Relaxed structures: amorphous Zr50La25Nb25 oxide

A learned potential made each cell by melting and quenching, and DFT then relaxed it at 0 K.

A cell of the glass, with its volume free (La8Nb8O66Zr17), relaxed in r2SCAN+rVV10:
99
Lattice="10.9933 0 0 0 10.9933 0 0 0 10.9933" pbc="T T T"
La 10.68 3.197 0.044
Zr 2.429 0.069 0.249
O 6.595 0.664 0.495
O 1.384 1.672 0.683
O 5.118 9.065 0.878
O 10.303 8.445 1.013
O 4.251 3.101 1.54
O 9.053 4.665 1.511
Nb 9.86 6.693 1.472
O 1.665 7.443 1.458
Zr 3.703 7.677 1.456
O 5.372 6.454 1.577
O 8.012 7.001 1.646
La 10.222 10.815 1.578
Nb 2.609 4.039 1.686
Nb 6.361 10.227 1.692
O 9.282 2.047 1.795
O 3.619 0.487 1.947
O 0.707 3.97 2.098
O 1.519 10.093 2.078
O 6.613 2.898 2.248
O 8.165 10.003 2.27
Nb 8.337 3.37 2.66
O 3.062 5.549 2.712
O 10.744 6.704 3.124
O 5.846 0.255 3.179
O 2.508 2.533 3.245
O 3.387 8.473 3.184
Nb 2.282 0.504 3.336
Zr 6.53 6.69 3.285
O 6.254 8.687 3.308
O 0.358 1.025 3.416
Zr 4.905 2.134 3.384
Zr 1.172 8.387 3.37
O 10.381 9.351 3.923
Zr 0.574 3.086 3.987
O 7.358 4.868 4.053
O 9.586 3.464 4.224
Zr 8.122 9.358 4.23
O 8.175 7.358 4.48
O 3.731 0.821 4.64
O 1.796 10.157 4.68
O 8.809 0.264 4.771
O 4.24 3.838 4.756
Zr 3.03 5.617 4.841
O 5.122 6.345 4.786
O 6.322 2.383 4.863
O 1.192 4.749 4.855
La 4.624 9.539 5.038
La 9.734 5.81 5.123
O 1.888 7.427 5.104
Zr 10.707 0.107 5.311
Zr 6.062 4.305 5.527
O 0.777 1.905 5.749
O 6.81 9.755 5.693
La 7.329 0.868 6.592
O 0.026 9.721 6.737
O 10.827 6.935 6.793
O 3.427 5.605 6.91
O 9.787 1.099 7.103
O 6.977 3.319 7.146
Zr 1.43 8.188 7.081
O 3.671 8.22 7.052
O 1.773 3.58 7.245
O 9.558 4.65 7.221
O 6.399 5.759 7.193
O 4.631 10.84 7.191
La 2.906 1.531 7.309
Zr 10.845 2.86 7.562
Nb 4.856 6.714 7.723
O 2.052 9.89 8.184
O 8.55 10.157 8.312
Nb 7.85 4.309 8.522
Zr 10.426 6.207 8.625
Zr 10.664 10.585 8.636
O 0.777 1.444 8.721
Zr 2.547 4.707 8.74
O 5.573 8.235 8.746
Zr 4.042 9.679 8.686
O 3.837 3.136 8.755
O 1.632 6.836 8.804
O 6.638 1.046 8.929
O 10.665 8.393 8.998
O 0.421 4.398 9.079
O 8.445 6.126 9.139
O 9.085 3.078 9.173
O 4.368 5.97 9.321
O 3.798 0.443 9.817
O 6.664 4.361 9.948
Nb 7.787 10.857 9.85
O 9.471 0.559 10.337
La 5.312 2.465 10.451
O 0.685 10.193 10.539
La 6.667 7.018 10.601
Zr 1.005 8.123 10.566
O 2.972 8.798 10.624
O 10.732 6.207 10.828
O 7.44 9.277 10.809
O 2.426 4.487 10.91

A cell of the glass, with its volume free (La8Nb8O64Zr16), relaxed in r2SCAN+rVV10:
96
Lattice="11.0677 0 0 0 11.0677 0 0 0 11.0677" pbc="T T T"
O 1.986 9.448 0.039
O 2.402 1.075 0.1
O 1.447 6.761 0.164
La 4.415 2.592 0.312
Nb 1.058 4.895 0.402
O 5.037 0.065 0.553
O 10.108 5.47 0.777
La 8.194 8.553 0.813
O 4.097 6.374 1.071
O 10.555 8.97 1.281
Zr 6.049 5.594 1.448
Zr 3.044 10.708 1.384
O 3.768 8.798 1.542
O 8.204 11 1.505
O 6.452 2.017 1.676
O 10.999 1.123 1.851
O 0.592 3.76 1.882
Nb 6.277 0.095 2.133
O 6.543 9.32 2.448
O 3.183 2.406 2.465
O 7.689 4.843 2.489
O 5.22 4.059 2.582
Zr 9.735 4.676 2.583
O 8.535 7.553 2.848
Zr 9.363 0.78 2.851
O 9.032 2.788 3.048
O 5.727 6.857 2.999
O 4.602 0.075 3.109
Zr 1.308 1.978 3.066
Zr 3.708 7.379 3.058
O 2.022 10.888 3.151
Zr 6.917 3.057 3.359
O 1.721 7.354 3.525
O 7.163 0.851 3.824
La 10.554 8.199 3.754
O 10.721 5.697 3.897
Zr 3.841 3.574 4.103
O 3.435 5.57 4.117
Zr 6.956 8.031 4.09
O 1.626 3.731 4.304
O 9.808 10.462 4.267
O 4.174 8.734 4.5
Zr 3.447 10.715 4.744
O 0.121 1.704 4.787
O 5.628 2.927 4.94
Zr 1.498 5.78 4.938
O 2.673 1.595 4.995
O 6.597 9.572 5.347
O 8.532 7.613 5.463
O 6.141 6.71 5.594
O 8.634 1.843 5.741
O 8.212 4.541 5.7
O 0.314 7.311 5.835
Zr 6.819 0.374 5.931
Zr 10.179 0.31 6.091
O 4.741 0.559 6.096
Nb 1.431 2.653 6.174
O 3.326 3.707 6.214
O 2.545 9.632 6.426
Nb 7.779 6.238 6.534
O 0.817 4.379 6.626
O 2.606 6.814 6.679
La 4.769 8.216 6.886
O 10.832 9.606 6.945
Nb 8.156 3.12 7.081
Nb 1.26 8.383 7.057
O 8.479 10.886 7.056
O 0.334 1.408 7.286
O 6.612 2.061 7.414
Zr 4.507 2.353 7.359
O 9.245 6.649 7.719
O 6.057 10.154 7.793
O 2.441 2.387 8.026
O 6.671 7.223 8.038
O 7.361 4.751 8.11
La 8.496 8.971 8.221
La 2.526 4.986 8.318
O 9.382 3.046 8.406
O 4.725 4.091 8.414
O 1.288 8.032 8.909
O 4.785 1.234 9.173
Zr 5.855 5.599 9.298
O 4.081 6.604 9.255
Nb 5.515 10.549 9.531
La 9.295 5.4 9.597
O 4.268 9.194 9.624
La 0.747 1.588 9.655
O 0.363 4.294 9.808
O 10.727 10.488 9.842
O 9.709 7.866 10.043
O 7.188 9.932 10.152
Nb 0.19 8.916 10.621
Zr 3.272 7.738 10.85
O 2.659 4.175 10.874
O 5.84 4.33 10.878
O 7.058 6.545 10.887

A cell of the glass, with its volume free (La8Nb8O64Zr16), relaxed in r2SCAN+rVV10:
96
Lattice="10.9587 0 0 0 10.9587 0 0 0 10.9587" pbc="T T T"
O 7.511 6.959 0.139
O 2.428 3.218 0.18
Zr 6.456 5.177 0.384
Zr 6.278 0.149 1.033
Zr 0.762 10.629 1.105
O 0.063 1.975 1.216
La 8.712 2.653 1.329
O 5.449 3.769 1.496
Nb 6.529 8.132 1.534
O 4.27 1.263 1.583
La 3.331 4.954 1.617
O 5.439 6.661 1.762
O 10.712 6.67 1.824
O 8.006 4.853 1.87
O 2.098 9.322 2.019
O 5.265 9.517 2.037
O 7.744 9.909 1.969
O 10.458 9.573 2.19
O 6.817 1.667 2.287
O 1.489 0.713 2.845
O 2.367 6.569 2.921
O 7.824 7.581 2.924
O 1.916 3.554 3.062
Zr 9.282 5.94 3.069
Zr 1.004 8.002 3.08
Nb 0.567 2.349 3.178
Nb 5.719 3.004 3.38
La 3.565 10.573 3.374
O 9.562 2.001 3.496
Zr 8.891 9.322 3.462
O 10.334 4.286 3.612
O 4.47 4.348 3.833
O 10.064 7.675 4.143
O 4.947 1.575 4.29
O 7.173 3.188 4.564
O 4.402 8.695 4.718
O 7.197 9.737 4.786
O 1.755 8.489 4.894
La 3.369 6.179 5.008
O 10.2 10.133 5.03
O 0.6 2.033 5.187
Zr 9.287 3.467 5.227
O 8.634 5.501 5.156
O 5.862 6.619 5.322
O 3.073 0.079 5.609
Nb 6.036 8.527 5.663
La 6.664 0.972 5.937
O 1.037 6.038 6.053
Nb 10.589 0.549 6.202
O 9.004 1.534 6.154
La 2.814 2.195 6.467
La 10.349 7.775 6.53
Zr 2.938 9.227 6.481
Zr 7.187 5.746 6.593
O 7.574 7.829 6.831
O 10.418 3.985 6.911
O 5.336 9.858 6.868
O 5.111 2.367 6.981
O 3.068 4.746 7.012
O 3.793 7.442 6.979
O 7.792 3.787 7.144
O 1.184 0.743 7.414
O 1.172 8.749 7.532
Nb 1.193 5.014 7.618
O 10.02 10.452 7.732
O 5.606 4.963 7.767
O 7.142 1.527 8.294
Nb 6.137 3.126 8.407
O 1.473 3.21 8.433
O 10.594 5.997 8.366
O 8.044 6.032 8.487
O 3.216 9.991 8.48
Zr 4.089 6.122 8.573
O 7.307 9.945 8.572
Zr 9.242 4.318 8.677
O 5.429 7.73 8.931
Zr 1.112 10.203 8.925
O 9.662 2.277 9.013
Zr 5.217 9.75 9.001
O 2.089 6.041 9.106
Zr 8.732 0.413 9.171
Zr 7.676 7.956 9.223
O 9.563 8.371 9.41
O 4.723 2.831 9.635
O 7.362 3.878 9.958
Zr 0.514 2.463 10.097
O 10.68 0.324 10.199
O 5 0.345 10.294
O 2.136 0.766 10.38
O 10.448 4.23 10.424
O 4.654 5.523 10.448
La 0.143 6.97 10.457
O 1.12 9.106 10.615
O 6.456 9.19 10.777
Nb 3.659 1.804 10.878
O 7.918 0.822 10.951

A cell of the glass, with its volume free (La8Nb8O64Zr16), relaxed in r2SCAN+rVV10:
96
Lattice="10.9571 0 0 0 10.9571 0 0 0 10.9571" pbc="T T T"
O 0.973 8.043 0.1
O 10.514 0.939 0.225
O 7.965 0.044 0.327
La 4.413 4.884 0.526
O 8.476 6.564 0.593
O 3.451 10.948 0.698
Zr 6.71 1.662 0.773
Zr 10.012 7.699 0.946
O 4.705 2.335 0.956
O 3.664 8.014 1.022
O 5.991 8.985 1.002
O 1.155 3.016 1.106
O 2.292 5.712 1.097
La 8.351 4.466 1.642
Nb 1.931 7.676 1.879
O 9.461 9.226 2.03
O 5.682 6.067 2.144
Zr 7.536 9.833 2.072
O 8.393 2.002 2.159
O 0.297 6.64 2.32
Zr 1.354 4.554 2.446
O 6.298 0.5 2.497
O 1.398 9.341 2.496
La 10.731 0.349 2.609
Zr 4.967 8.031 2.708
La 4.007 1.013 2.859
O 6.381 3.305 2.938
O 10.23 4.261 2.897
O 3.172 4.258 3.203
O 1.784 1.48 3.481
O 2.882 7.233 3.51
O 4.116 9.692 3.507
O 6.818 8.626 3.563
Zr 6.126 5.064 3.838
O 8.6 10.815 3.819
Zr 7.416 1.645 4.046
O 8.042 5.572 4.035
O 5.277 6.954 4.569
O 0.919 4.062 4.727
O 10.917 9.686 4.707
Zr 9.694 4.631 4.813
O 10.605 1.529 4.957
La 2.391 9.186 5.037
O 8.444 3.035 5.054
O 5.592 1.661 5.181
Nb 1.48 2.203 5.209
La 3.028 5.488 5.36
O 5.259 4.571 5.543
Nb 6.494 8.092 5.558
Nb 9.372 10.088 5.572
O 2.339 0.451 5.91
O 8.378 8.532 5.9
O 10.269 6.186 6.041
O 5.564 9.533 5.996
O 8.044 0.648 6.069
O 3.004 3.163 6.088
Zr 5.133 2.942 6.632
O 3.537 7.483 6.628
Zr 9.529 1.896 6.738
O 9.681 3.91 7.001
O 0.838 2.16 7.143
O 10.289 10.855 7.127
O 1.479 5.239 7.235
O 6.262 7.046 7.188
O 1.604 9.162 7.364
Nb 10.62 5.489 7.742
O 6.836 2.822 7.776
O 3.987 5.074 7.827
La 6.017 0.005 7.858
Zr 1.651 0.255 7.884
O 3.998 1.983 8.098
Zr 2.321 3.572 8.222
Nb 4.489 6.886 8.172
O 7.914 10.006 8.535
O 10.901 7.188 8.644
O 8.752 5.518 8.746
O 9.281 1.835 8.857
O 5.436 8.839 8.953
Zr 8.167 3.634 9.105
O 0.473 4.061 9.136
Nb 1.239 8.428 9.099
O 3.283 10.604 9.054
La 7.52 7.582 9.427
O 3.063 7.804 9.351
O 0.492 10.165 9.394
O 1.626 1.718 9.474
Zr 9.348 10.685 9.716
O 5.467 6.289 9.789
O 3.254 3.572 10.011
O 5.626 0.636 10.135
Zr 3.72 1.517 10.233
O 9.379 8.767 10.31
Nb 0.167 2.61 10.562
Zr 4.326 9.402 10.569
O 6.959 3.464 10.729
O 9.555 3.636 10.782

A cell of the glass, with its volume free (La8Nb8O64Zr16), relaxed in r2SCAN+rVV10:
96
Lattice="10.9732 0 0 0 10.9732 0 0 0 10.9732" pbc="T T T"
O 6.898 2.003 0.293
O 6.792 8.806 0.298
O 9.915 3.017 0.45
O 5.951 6.247 0.404
O 9.359 7.985 0.646
O 4.662 0.705 0.652
O 4.037 8.329 0.698
O 10.481 5.686 0.853
O 7.735 4.378 0.987
O 2.83 5.29 0.98
O 1.509 8.044 1.188
O 1.993 0.06 1.407
Nb 8.439 9.588 1.377
Zr 5.752 7.716 1.742
Nb 9.302 4.563 1.834
O 1.45 2.764 1.859
O 7.171 10.937 2.021
Nb 5.776 1.363 2.117
O 4.825 3.124 2.143
Zr 2.813 9.368 2.05
Nb 2.018 4.394 2.407
O 9.883 9.882 2.543
La 10.692 7.54 2.588
La 0.04 1.207 2.885
O 7.443 8.196 2.917
O 9.561 3.128 3.072
O 8.783 5.949 3.12
O 0.626 5.361 3.189
O 5.587 6.187 3.221
O 4.515 8.811 3.16
O 4.88 0.432 3.411
O 6.853 2.52 3.54
O 1.787 8.736 3.664
O 3.19 4.613 3.81
Zr 5.192 3.907 4.16
Nb 7.216 6.691 4.335
Nb 8.374 3.03 4.721
La 3.642 7.078 4.744
Zr 5.666 9.954 4.712
O 0.912 0.228 4.796
O 0.942 2.773 4.783
O 6.988 4.793 4.82
O 9.373 1.47 5.095
O 5.922 7.95 5.157
O 4.761 2.459 5.414
Zr 0.836 9.307 5.402
O 9.381 4.42 5.489
O 7.33 10.613 5.455
La 0.589 4.911 5.703
O 4.554 5.217 5.717
O 1.273 7.205 5.702
O 9.928 8.916 5.671
O 8.124 6.943 5.981
O 4.389 10.341 6.184
Nb 0.753 1.639 6.282
O 7.614 2.71 6.471
Zr 8.213 0.747 6.84
O 2.417 1.472 7.002
O 3.549 7.439 7.113
O 1.712 9.408 7.148
Zr 4.511 1.691 7.196
O 10.405 0.423 7.254
Zr 9.045 8.249 7.322
O 0.158 3.11 7.365
La 8.057 4.921 7.48
O 2.028 5.289 7.639
Zr 4.129 5.326 7.644
O 10.343 6.593 7.622
O 6.283 0.887 7.807
O 6.044 6.062 7.91
Zr 1.378 7.325 7.861
Zr 3.709 9.401 7.904
O 8.36 10.033 8.15
O 4.487 3.404 8.228
O 5.45 8.902 8.832
O 10.541 8.709 8.939
O 3.849 0.23 9.007
O 8.136 7.171 9.029
O 8.804 1.628 9.076
Zr 10.22 10.759 9.214
O 2.499 8.423 9.32
O 6.992 3.95 9.431
O 9.496 4.712 9.483
La 0.734 3.666 9.552
O 4.122 6.072 9.638
Zr 6.141 7.179 9.561
O 0.819 0.893 9.831
O 0.981 6.316 9.769
La 6.414 10.865 9.883
Zr 9.928 6.711 10.021
O 2.856 2.842 10.391
Nb 8.29 2.953 10.35
Zr 2.738 0.938 10.618
La 5.027 4.009 10.846
Zr 2.661 7.043 10.781
O 8.953 10.637 10.883

A cell of the glass, with its volume free (La8Nb8O64Zr16), relaxed in r2SCAN+rVV10:
96
Lattice="10.9097 0 0 0 10.9097 0 0 0 10.9097" pbc="T T T"
La 7.328 1.278 0.203
O 3.475 5.899 0.247
O 10.733 5.576 0.274
Zr 9.487 3.839 0.463
Nb 1.703 4.91 0.743
O 9.11 7.839 0.894
O 4.057 8.305 1.134
La 2.067 9.645 1.23
O 0.406 3.429 1.317
Zr 7.511 6.492 1.366
Nb 5.735 9.498 1.41
O 2.068 1.026 1.47
O 9.101 2.101 1.529
O 3.044 3.718 1.548
O 5.582 2.448 1.595
O 5.815 5.256 1.565
O 10.836 10.477 1.652
O 7.355 10.365 1.776
O 1.688 6.37 1.879
O 4.486 10.781 1.947
O 8.306 4.604 2.102
Zr 0.096 1.488 2.276
Zr 3.566 1.78 2.598
La 3.923 6.468 2.625
O 6.112 7.961 2.557
La 9.324 9.308 2.9
Zr 6.243 3.777 3.023
O 8.318 6.852 3.24
O 1.562 2.261 3.631
O 2.328 8.788 3.648
O 9.831 0.805 3.879
O 0.111 5.6 3.853
O 4.549 3.043 4.003
Zr 9.069 5.161 4.214
O 5.515 5.371 4.23
O 3.522 0.471 4.277
O 2.693 5.323 4.341
O 7.698 3.515 4.401
O 10.634 8.203 4.623
Zr 1.147 3.935 4.684
O 7.97 9.346 4.841
O 10.121 3.43 4.901
Zr 1.258 7.021 4.935
La 6.64 7.407 4.864
O 6.886 1.107 4.966
Nb 3.192 9.761 5.054
Zr 8.844 1.885 5.231
O 5.28 9.577 5.301
O 3.558 7.608 5.352
Zr 4.215 4.408 5.572
O 8.435 6.092 5.889
O 1.632 10.501 5.894
Nb 6.842 10.465 5.93
O 2.55 3.241 6.041
O 0.799 5.373 6.253
O 8.846 0.138 6.534
La 9.651 8.644 6.697
Zr 2.111 1.37 6.753
O 5.727 6.586 6.84
O 5.617 3.787 6.966
O 1.108 7.814 6.973
O 0.142 1.894 7.096
O 3.308 5.623 7.067
O 4.229 1.379 7.158
Nb 4.109 7.399 7.184
O 7.332 8.844 7.236
O 3.435 9.394 7.161
O 7.986 2.309 7.332
O 6.264 0.118 7.79
Nb 6.085 2.237 7.896
Zr 1.363 5.85 8.091
La 7.475 5.399 8.222
Zr 9.649 1.078 8.27
O 10.712 10.159 8.276
Zr 1.618 9.309 8.449
O 2.253 0.452 8.543
O 10.297 6.128 8.576
O 5.202 8.59 8.601
O 2.849 7.308 8.769
Zr 4.295 10.793 8.779
O 8.507 7.853 9.136
Nb 7.104 9.171 9.156
O 6.761 3.326 9.368
O 5.486 5.902 9.441
O 4.998 1.696 9.533
O 8.255 10.648 9.466
O 1.824 4.63 9.693
O 9.389 2.44 9.83
O 3.085 9.538 9.966
O 0.598 8.21 10.075
Zr 4.404 7.434 10.23
Nb 10.003 7.109 10.274
O 5.794 10.293 10.421
La 4.716 3.968 10.588
O 8.318 5.532 10.556
O 6.486 8.007 10.883
